Relaxed structures: amorphous Si0.5Y0.5O1.27N0.32 on 4H-SiC

The learned potential PET-MAD made the insulator by melting and quenching. DFT then relaxed each cell, the stacks only partly.

A periodic stack with two interfaces, and hydrogen caps where the channel is cut (C120H24N14O61Si140Y20), relaxed in r2SCAN:
379
Lattice="9.2284 5.328 0 -9.2284 5.328 0 0 0 45.1782" pbc="T T T"
Si 1.467 2.637 0.047
Si 0.036 5.354 0.034
Si -1.532 2.629 0.069
Si 1.535 8.01 0.08
Si -0.01 10.635 0.066
Si -3.091 5.33 0.289
C 3.044 1.77 0.601
C -4.64 4.44 0.57
C -1.53 4.45 0.605
C 4.597 4.444 0.571
C 7.656 4.445 0.627
C -3.073 7.125 0.554
C 3.073 7.091 0.575
C 6.134 7.104 0.588
C -0.031 1.74 0.701
C -7.685 4.444 0.676
C 1.511 4.419 0.673
C -0.01 7.113 0.653
Si -0.005 1.76 2.548
Si 3.066 1.776 2.49
Si -7.688 4.447 2.53
Si -4.625 4.437 2.519
Si -1.532 4.44 2.547
Si 1.54 4.437 2.53
Si 4.609 4.444 2.474
Si 7.681 4.444 2.506
Si -3.075 7.115 2.524
Si 0.001 7.108 2.53
Si 3.081 7.097 2.49
Si 6.146 7.093 2.487
C -1.538 0.888 3.142
C 1.538 0.888 3.142
C -6.152 3.552 3.142
C -3.076 3.552 3.142
C 0 3.552 3.142
C 3.076 3.552 3.142
C 6.152 3.552 3.142
C -4.614 6.216 3.142
C -1.538 6.216 3.142
C 1.538 6.216 3.142
C 4.614 6.216 3.142
C 0 8.88 3.142
Si -1.538 0.888 5.036
Si 1.538 0.888 5.036
Si -6.152 3.552 5.036
Si -3.076 3.552 5.036
Si 0 3.552 5.036
Si 3.076 3.552 5.036
Si 6.152 3.552 5.036
Si -4.614 6.216 5.036
Si -1.538 6.216 5.036
Si 1.538 6.216 5.036
Si 4.614 6.216 5.036
Si 0 8.88 5.036
C -3.076 1.776 5.666
C 0 1.776 5.666
C 3.076 1.776 5.666
C -7.69 4.44 5.666
C -4.614 4.44 5.666
C -1.538 4.44 5.666
C 1.538 4.44 5.666
C 4.614 4.44 5.666
C 7.69 4.44 5.666
C -3.076 7.104 5.666
C 0 7.104 5.666
C 3.076 7.104 5.666
Si -3.076 1.776 7.554
Si 0 1.776 7.554
Si 3.076 1.776 7.554
Si -7.69 4.44 7.554
Si -4.614 4.44 7.554
Si -1.538 4.44 7.554
Si 1.538 4.44 7.554
Si 4.614 4.44 7.554
Si 7.69 4.44 7.554
Si -3.076 7.104 7.554
Si 0 7.104 7.554
Si 3.076 7.104 7.554
C 0 0 8.178
C -4.614 2.664 8.178
C -1.538 2.664 8.178
C 1.538 2.664 8.178
C 4.614 2.664 8.178
C -6.152 5.328 8.178
C -3.076 5.328 8.178
C 0 5.328 8.178
C 3.076 5.328 8.178
C 6.152 5.328 8.178
C -1.538 7.992 8.178
C 1.538 7.992 8.178
Si 0 0 10.071
Si -4.614 2.664 10.071
Si -1.538 2.664 10.071
Si 1.538 2.664 10.071
Si 4.614 2.664 10.071
Si -6.152 5.328 10.071
Si -3.076 5.328 10.071
Si 0 5.328 10.071
Si 3.076 5.328 10.071
Si 6.152 5.328 10.071
Si -1.538 7.992 10.071
Si 1.538 7.992 10.071
C -3.076 1.776 10.702
C 0 1.776 10.702
C 3.076 1.776 10.702
C -7.69 4.44 10.702
C -4.614 4.44 10.702
C -1.538 4.44 10.702
C 1.538 4.44 10.702
C 4.614 4.44 10.702
C 7.69 4.44 10.702
C -3.076 7.104 10.702
C 0 7.104 10.702
C 3.076 7.104 10.702
H -3.076 1.776 11.772
H 0 1.776 11.772
H 3.076 1.776 11.772
H -7.69 4.44 11.772
H -4.614 4.44 11.772
H -1.538 4.44 11.772
H 1.538 4.44 11.772
H 4.614 4.44 11.772
H 7.69 4.44 11.772
H -3.076 7.104 11.772
H 0 7.104 11.772
H 3.076 7.104 11.772
H -3.076 1.776 15.632
H 0 1.776 15.632
H 3.076 1.776 15.632
H -7.69 4.44 15.632
H -4.614 4.44 15.632
H -1.538 4.44 15.632
H 1.538 4.44 15.632
H 4.614 4.44 15.632
H 7.69 4.44 15.632
H -3.076 7.104 15.632
H 0 7.104 15.632
H 3.076 7.104 15.632
C -3.076 1.776 16.702
C 0 1.776 16.702
C 3.076 1.776 16.702
C -7.69 4.44 16.702
C -4.614 4.44 16.702
C -1.538 4.44 16.702
C 1.538 4.44 16.702
C 4.614 4.44 16.702
C 7.69 4.44 16.702
C -3.076 7.104 16.702
C 0 7.104 16.702
C 3.076 7.104 16.702
Si 0 0 17.333
Si -4.614 2.664 17.333
Si -1.538 2.664 17.333
Si 1.538 2.664 17.333
Si 4.614 2.664 17.333
Si -6.152 5.328 17.333
Si -3.076 5.328 17.333
Si 0 5.328 17.333
Si 3.076 5.328 17.333
Si 6.152 5.328 17.333
Si -1.538 7.992 17.333
Si 1.538 7.992 17.333
C 0 0 19.227
C -4.614 2.664 19.227
C -1.538 2.664 19.227
C 1.538 2.664 19.227
C 4.614 2.664 19.227
C -6.152 5.328 19.227
C -3.076 5.328 19.227
C 0 5.328 19.227
C 3.076 5.328 19.227
C 6.152 5.328 19.227
C -1.538 7.992 19.227
C 1.538 7.992 19.227
Si -3.076 1.776 19.85
Si 0 1.776 19.85
Si 3.076 1.776 19.85
Si -7.69 4.44 19.85
Si -4.614 4.44 19.85
Si -1.538 4.44 19.85
Si 1.538 4.44 19.85
Si 4.614 4.44 19.85
Si 7.69 4.44 19.85
Si -3.076 7.104 19.85
Si 0 7.104 19.85
Si 3.076 7.104 19.85
C -3.076 1.776 21.738
C 0 1.776 21.738
C 3.076 1.776 21.738
C -7.69 4.44 21.738
C -4.614 4.44 21.738
C -1.538 4.44 21.738
C 1.538 4.44 21.738
C 4.614 4.44 21.738
C 7.69 4.44 21.738
C -3.076 7.104 21.738
C 0 7.104 21.738
C 3.076 7.104 21.738
Si -1.538 0.888 22.369
Si 1.538 0.888 22.369
Si -6.152 3.552 22.369
Si -3.076 3.552 22.369
Si 0 3.552 22.369
Si 3.076 3.552 22.369
Si 6.152 3.552 22.369
Si -4.614 6.216 22.369
Si -1.538 6.216 22.369
Si 1.538 6.216 22.369
Si 4.614 6.216 22.369
Si 0 8.88 22.369
C -1.538 0.888 24.262
C 1.538 0.888 24.262
C -6.152 3.552 24.262
C -3.076 3.552 24.262
C 0 3.552 24.262
C 3.076 3.552 24.262
C 6.152 3.552 24.262
C -4.614 6.216 24.262
C -1.538 6.216 24.262
C 1.538 6.216 24.262
C 4.614 6.216 24.262
C 0 8.88 24.262
Si 0.005 1.766 24.903
Si 3.069 1.784 24.918
Si -4.627 4.434 24.901
Si -1.543 4.44 24.852
Si 1.547 4.442 24.883
Si 4.622 4.446 24.897
Si -3.076 7.104 24.85
Si 0.01 7.109 24.865
Si 3.08 7.11 24.945
Si 6.15 7.103 24.902
Si -1.538 9.765 24.89
Si 1.544 9.76 24.929
C -1.546 4.45 26.735
C -3.069 7.095 26.712
C 0.019 7.107 26.737
C -3.066 1.789 26.794
C 0.009 1.758 26.792
C 3.072 1.814 26.842
C -4.637 4.439 26.791
C 1.554 4.46 26.759
C 4.651 4.456 26.778
C -1.534 9.75 26.772
C 1.553 9.754 26.825
C 3.098 7.113 26.858
Si 0.012 5.338 27.232
Si -1.525 2.67 27.322
Si 4.651 2.689 27.333
Si -3.11 5.318 27.307
Si -1.52 7.97 27.313
Si 6.191 5.345 27.436
Si -0.001 10.608 27.446
Si -4.594 2.678 27.511
Si 1.508 2.716 27.471
Si -6.164 5.347 27.466
Si 3.114 5.327 27.467
Si 1.549 7.974 27.544
O -1.435 2.912 28.99
O 3.216 5.15 29.044
O -0.099 5.313 28.993
O -3.192 5.483 28.982
O -4.261 7.952 29.006
O -4.408 2.765 29.121
O 6.335 5.416 29.057
O -6.191 5.46 29.087
N -1.528 7.682 29.087
O -0.072 10.496 29.06
N 1.283 2.899 29.183
N 1.314 7.791 29.218
Si -3.019 6.993 29.6
Si -0.108 3.689 29.699
Si -0.005 6.949 29.683
Y 1.338 0.927 30.422
Y -2.969 1.888 30.5
Y 3.658 3.914 30.702
Y -1.704 9.586 30.664
Y -4.909 5.193 30.968
O -0.518 3.862 31.199
O -3.214 6.893 31.161
O -0.845 0.967 31.274
O -0.188 6.848 31.28
O 3.12 1.866 31.489
O 5.551 5.093 31.593
O -6.944 4.714 31.675
O -3.564 3.534 31.823
O 2.374 5.093 31.966
Y 1.331 8.3 32.18
N -0.639 9.467 32.732
Y -0.848 5.272 32.813
Si -0.719 0.524 32.894
O -4.828 5.087 33.33
Si -3.795 3.832 33.436
O -1.983 1.364 33.518
Si 2.166 4.655 33.5
O 0.56 1.164 33.702
Y -6.434 6.533 33.707
Y 5.295 5.609 33.754
O 3.226 3.418 33.997
N 0.652 4.341 34.11
O 4.714 7.822 34.055
N -2.379 4.289 34.234
O 1.504 8.331 34.293
O 2.937 5.827 34.402
O -1.305 6.617 34.854
Y -0.545 8.621 35.024
Y -0.695 2.741 35.133
O 6.957 4.627 35.091
Si -2.216 5.413 35.535
Y 3.095 7.761 35.532
O -6.133 6.18 35.88
Y 2.753 4.174 36.141
O 4.782 5.313 36.094
O -3.563 6.117 36.123
Si 6.378 5.362 36.423
O -2.279 1.569 36.533
O 1 2.791 36.663
N -1.519 4.44 36.766
Si -4.968 5.635 36.838
O -4.941 3.96 36.954
O 2.236 6.224 37.149
O 0.828 8.606 37.063
O 6.937 4.413 37.636
Si 1.173 7.232 37.866
Y -3.164 3 38.038
Si -0.86 5.038 38.19
O -0.265 6.553 38.154
Si 1.168 2.79 38.289
N 2.772 3.43 38.521
N -4.992 6.265 38.472
O 5.311 6.18 38.62
O 0.28 4.084 38.828
N 0.587 1.371 39.08
Si 6.282 4.896 39.082
Si 4.046 2.556 39.237
O -2.099 5.031 39.243
O 1.955 7.708 39.21
Y 0.625 9.691 39.267
Y 3.273 5.685 39.491
N 5.191 3.763 39.705
O -2.051 2.419 39.809
Si -0.842 1.391 39.992
Si -5.197 5.535 40.047
N 7.63 5.185 40.102
O -6.708 4.888 40.413
N -4.158 4.354 40.687
Si -2.577 5.003 40.82
N -5.351 7.116 40.806
O 4.325 6.78 41.025
O 1.809 6.333 41.421
O -2.444 6.471 41.441
O 0.469 8.976 41.409
O -0.304 1.742 41.581
O 1.005 3.921 41.732
O -1.627 4.016 41.75
Y 2.978 8.319 41.683
Y -3.448 8.258 41.776
Y -3.094 1.829 41.948
Y 2.077 1.321 41.984
Si -0.348 3.186 42.399
Si 1.48 5.277 42.531
Si 0.073 8.931 42.92
O 6.157 5.374 43.422
O -4.621 2.703 43.459
O 2.784 5.179 43.536
O -6.296 5.269 43.473
O -4.683 7.932 43.518
O -1.298 8.18 43.503
O 1.176 2.555 43.634
O -1.402 2.669 43.634
O 0.161 5.376 43.571
O 1.367 8.11 43.61
O 0.052 10.429 43.603
Si 6.131 5.331 45.037
Si 4.552 2.671 45.101
Si -6.2 5.338 45.082
Si 4.612 7.979 45.071
Si 3.029 5.284 45.154
Si -1.508 8.029 45.169

A periodic stack with two interfaces, and hydrogen caps where the channel is cut (C120H24N14O61Si140Y20), relaxed in r2SCAN:
379
Lattice="9.2284 5.328 0 -9.2284 5.328 0 0 0 45.2287" pbc="T T T"
Si -1.558 2.617 0.019
Si -1.553 8.033 -0.002
Si 1.564 8.031 0.002
Si 4.596 2.676 0.09
Si -6.142 5.345 0.103
Si -0.023 10.608 0.074
C -1.535 4.435 0.538
C 3.05 1.792 0.642
C -4.599 4.439 0.586
C 1.512 4.395 0.614
C 7.661 4.455 0.626
C 0.002 7.119 0.557
C 3.063 7.074 0.564
C 6.129 7.116 0.625
C -0.021 1.736 0.658
C -7.692 4.45 0.691
C 4.598 4.436 0.658
C -3.067 7.12 0.674
Si -0.003 1.766 2.535
Si 3.068 1.785 2.532
Si -4.606 4.434 2.498
Si -1.538 4.438 2.486
Si 1.536 4.429 2.502
Si 4.61 4.444 2.519
Si 7.683 4.444 2.52
Si -3.07 7.109 2.534
Si 0.003 7.105 2.491
Si 3.076 7.095 2.476
Si 6.144 7.106 2.502
Si -7.692 4.441 2.551
C -1.538 0.888 3.142
C 1.538 0.888 3.142
C -6.152 3.552 3.142
C -3.076 3.552 3.142
C 0 3.552 3.142
C 3.076 3.552 3.142
C 6.152 3.552 3.142
C -4.614 6.216 3.142
C -1.538 6.216 3.142
C 1.538 6.216 3.142
C 4.614 6.216 3.142
C 0 8.88 3.142
Si -1.538 0.888 5.036
Si 1.538 0.888 5.036
Si -6.152 3.552 5.036
Si -3.076 3.552 5.036
Si 0 3.552 5.036
Si 3.076 3.552 5.036
Si 6.152 3.552 5.036
Si -4.614 6.216 5.036
Si -1.538 6.216 5.036
Si 1.538 6.216 5.036
Si 4.614 6.216 5.036
Si 0 8.88 5.036
C -3.076 1.776 5.666
C 0 1.776 5.666
C 3.076 1.776 5.666
C -7.69 4.44 5.666
C -4.614 4.44 5.666
C -1.538 4.44 5.666
C 1.538 4.44 5.666
C 4.614 4.44 5.666
C 7.69 4.44 5.666
C -3.076 7.104 5.666
C 0 7.104 5.666
C 3.076 7.104 5.666
Si -3.076 1.776 7.554
Si 0 1.776 7.554
Si 3.076 1.776 7.554
Si -7.69 4.44 7.554
Si -4.614 4.44 7.554
Si -1.538 4.44 7.554
Si 1.538 4.44 7.554
Si 4.614 4.44 7.554
Si 7.69 4.44 7.554
Si -3.076 7.104 7.554
Si 0 7.104 7.554
Si 3.076 7.104 7.554
C 0 0 8.178
C -4.614 2.664 8.178
C -1.538 2.664 8.178
C 1.538 2.664 8.178
C 4.614 2.664 8.178
C -6.152 5.328 8.178
C -3.076 5.328 8.178
C 0 5.328 8.178
C 3.076 5.328 8.178
C 6.152 5.328 8.178
C -1.538 7.992 8.178
C 1.538 7.992 8.178
Si 0 0 10.071
Si -4.614 2.664 10.071
Si -1.538 2.664 10.071
Si 1.538 2.664 10.071
Si 4.614 2.664 10.071
Si -6.152 5.328 10.071
Si -3.076 5.328 10.071
Si 0 5.328 10.071
Si 3.076 5.328 10.071
Si 6.152 5.328 10.071
Si -1.538 7.992 10.071
Si 1.538 7.992 10.071
C -3.076 1.776 10.702
C 0 1.776 10.702
C 3.076 1.776 10.702
C -7.69 4.44 10.702
C -4.614 4.44 10.702
C -1.538 4.44 10.702
C 1.538 4.44 10.702
C 4.614 4.44 10.702
C 7.69 4.44 10.702
C -3.076 7.104 10.702
C 0 7.104 10.702
C 3.076 7.104 10.702
H -3.076 1.776 11.772
H 0 1.776 11.772
H 3.076 1.776 11.772
H -7.69 4.44 11.772
H -4.614 4.44 11.772
H -1.538 4.44 11.772
H 1.538 4.44 11.772
H 4.614 4.44 11.772
H 7.69 4.44 11.772
H -3.076 7.104 11.772
H 0 7.104 11.772
H 3.076 7.104 11.772
H -3.076 1.776 15.632
H 0 1.776 15.632
H 3.076 1.776 15.632
H -7.69 4.44 15.632
H -4.614 4.44 15.632
H -1.538 4.44 15.632
H 1.538 4.44 15.632
H 4.614 4.44 15.632
H 7.69 4.44 15.632
H -3.076 7.104 15.632
H 0 7.104 15.632
H 3.076 7.104 15.632
C -3.076 1.776 16.702
C 0 1.776 16.702
C 3.076 1.776 16.702
C -7.69 4.44 16.702
C -4.614 4.44 16.702
C -1.538 4.44 16.702
C 1.538 4.44 16.702
C 4.614 4.44 16.702
C 7.69 4.44 16.702
C -3.076 7.104 16.702
C 0 7.104 16.702
C 3.076 7.104 16.702
Si 0 0 17.333
Si -4.614 2.664 17.333
Si -1.538 2.664 17.333
Si 1.538 2.664 17.333
Si 4.614 2.664 17.333
Si -6.152 5.328 17.333
Si -3.076 5.328 17.333
Si 0 5.328 17.333
Si 3.076 5.328 17.333
Si 6.152 5.328 17.333
Si -1.538 7.992 17.333
Si 1.538 7.992 17.333
C 0 0 19.227
C -4.614 2.664 19.227
C -1.538 2.664 19.227
C 1.538 2.664 19.227
C 4.614 2.664 19.227
C -6.152 5.328 19.227
C -3.076 5.328 19.227
C 0 5.328 19.227
C 3.076 5.328 19.227
C 6.152 5.328 19.227
C -1.538 7.992 19.227
C 1.538 7.992 19.227
Si -3.076 1.776 19.85
Si 0 1.776 19.85
Si 3.076 1.776 19.85
Si -7.69 4.44 19.85
Si -4.614 4.44 19.85
Si -1.538 4.44 19.85
Si 1.538 4.44 19.85
Si 4.614 4.44 19.85
Si 7.69 4.44 19.85
Si -3.076 7.104 19.85
Si 0 7.104 19.85
Si 3.076 7.104 19.85
C -3.076 1.776 21.738
C 0 1.776 21.738
C 3.076 1.776 21.738
C -7.69 4.44 21.738
C -4.614 4.44 21.738
C -1.538 4.44 21.738
C 1.538 4.44 21.738
C 4.614 4.44 21.738
C 7.69 4.44 21.738
C -3.076 7.104 21.738
C 0 7.104 21.738
C 3.076 7.104 21.738
Si -1.538 0.888 22.368
Si 1.538 0.888 22.368
Si -6.152 3.552 22.368
Si -3.076 3.552 22.368
Si 0 3.552 22.368
Si 3.076 3.552 22.368
Si 6.152 3.552 22.368
Si -4.614 6.216 22.368
Si -1.538 6.216 22.368
Si 1.538 6.216 22.368
Si 4.614 6.216 22.368
Si 0 8.88 22.368
C -1.538 0.888 24.262
C 1.538 0.888 24.262
C -6.152 3.552 24.262
C -3.076 3.552 24.262
C 0 3.552 24.262
C 3.076 3.552 24.262
C 6.152 3.552 24.262
C -4.614 6.216 24.262
C -1.538 6.216 24.262
C 1.538 6.216 24.262
C 4.614 6.216 24.262
C 0 8.88 24.262
Si -3.07 1.775 24.882
Si 0.013 1.786 24.88
Si -4.618 4.443 24.896
Si -1.544 4.432 24.904
Si 1.528 4.44 24.895
Si 4.621 4.444 24.878
Si -6.152 7.1 24.891
Si -3.07 7.108 24.907
Si 0.001 7.105 24.92
Si 3.077 7.104 24.89
Si -1.54 9.761 24.875
Si 1.546 9.754 24.899
C -3.053 1.77 26.735
C -1.532 9.759 26.733
C 0.057 1.788 26.766
C -1.556 4.417 26.8
C 1.52 4.45 26.799
C 4.623 4.447 26.765
C -4.629 4.453 26.776
C -6.139 7.102 26.797
C -3.058 7.12 26.828
C 0.007 7.098 26.824
C 3.096 7.105 26.775
C 1.557 9.735 26.813
Si 4.628 2.68 27.346
Si 3.078 5.345 27.332
Si 0.01 10.64 27.264
Si -1.516 2.622 27.416
Si -4.57 2.663 27.377
Si 1.579 2.69 27.424
Si -3.095 5.322 27.408
Si 6.172 5.339 27.406
Si -6.158 5.319 27.451
Si -0.049 5.318 27.452
Si 1.569 7.943 27.482
Si -1.508 8.021 27.487
O -0.097 0.071 28.913
O -4.512 2.687 28.968
O 3.074 5.194 28.994
O -3.166 5.331 29.036
N -1.383 2.402 29.12
O 4.474 2.822 29.06
O -0.218 5.285 29.081
N 6.336 5.342 29.099
O -6.254 5.408 29.116
O 1.64 7.81 29.122
O -1.454 8.073 29.126
O 1.866 2.814 29.159
Si 7.72 6.127 29.604
Si 3.162 3.725 29.688
Y -1.9 4.079 30.387
Y 0.005 7.019 30.418
Y -7.93 5.727 30.597
Y -4.59 6.011 30.598
Y 3.669 7.844 30.731
Y 6.033 3.895 30.766
O 8.181 5.694 31.128
O 3.706 3.967 31.165
O -2.891 7.104 31.286
O -4.13 4.123 31.465
O 1.849 9.252 31.551
O -0.423 5.202 31.768
O -6.437 6.631 31.946
O 5.07 6.686 32.084
O -1.409 2.897 32.401
O 2.161 6.949 32.404
O -0.221 8.036 32.559
Si 1.373 8.35 32.874
O 6.241 4.103 32.977
Si -0.825 4.284 33.064
Y 3.707 5.504 33.236
Y 7.498 5.871 33.309
Y -2.171 7.267 33.267
Si 2.931 1.751 33.503
Y -3.684 3.229 33.568
O 2.722 3.369 33.744
O -2.132 5.013 33.674
O -4.774 6.653 33.956
O 0.356 4.088 34.159
N 1.678 9.117 34.343
N 1.637 1.374 34.623
O 3.979 7.111 34.629
O -2.479 1.91 34.733
Si 1.43 3.157 34.977
Si -8.284 5.075 35.214
O -4.333 4.517 35.34
N 8.476 5.062 35.335
Si -4.141 6.133 35.441
O -2.698 6.967 35.402
Y 3.195 8.439 36.037
O 2.385 3.758 36.202
O 0.178 2.723 36.335
Y -1.966 1.283 36.634
Y -1.849 8.638 36.557
O -7.61 4.957 36.763
N -4.915 6.722 36.79
O 5.894 4.896 36.877
O -0.171 5.425 37.077
Y 2.183 1.743 37.356
Si -0.346 3.846 37.414
N 2.366 6.587 37.456
Y 3.904 4.659 37.65
O -1.865 3.383 37.682
O -0.023 8.025 37.738
Si 0.729 6.577 37.883
O 4.469 8.043 38.026
Si -4.241 6.957 38.304
O -2.767 7.695 38.32
O 0.573 3.581 38.784
Si 3.279 7.203 38.81
O 3.889 2.756 38.921
O 8.116 5.813 39.038
Y 0.858 9.859 39.193
O -7.217 6.265 39.266
Y -3.26 3.644 39.352
N -4.075 5.703 39.441
O 3.921 5.898 39.56
N 0.484 6.159 39.595
N 2.332 8.207 39.77
Si 0.22 4.523 40.097
Y -1.892 6.774 40.063
O -1.387 4.55 40.338
Si 7.604 6.219 40.519
O -2.942 1.813 40.644
Y -5.722 6.539 40.736
Si 1.186 7.373 40.673
N -0.159 8.342 41.123
O -0.346 1.618 41.324
O 1.15 4.153 41.381
O 7.29 4.873 41.43
O -7.258 4.973 41.445
O -3.441 7.324 41.484
O 1.954 6.54 41.828
Y 4.621 6.249 42.178
Si -0.991 9.21 42.333
Si 1.59 5.161 42.636
Si -0.119 1.651 42.919
Si -7.498 4.584 42.953
Si -3.173 7.255 43.045
N 0.054 10.54 43.401
N 3.017 4.98 43.473
O 0.228 5.324 43.543
O 4.57 7.914 43.512
N -1.756 8.158 43.479
O -1.387 2.381 43.614
O 1.235 2.351 43.553
O 5.959 5.397 43.61
O -3.027 5.7 43.588
O 1.571 8.417 43.605
O -6.285 5.364 43.697
O -4.546 7.852 43.688
Si 3.063 5.242 45.148
Si 4.6 7.974 45.124
Si 1.488 2.614 45.22
Si 0.029 5.324 45.185
Si 6.091 5.346 45.199
Si -3.072 5.369 45.216
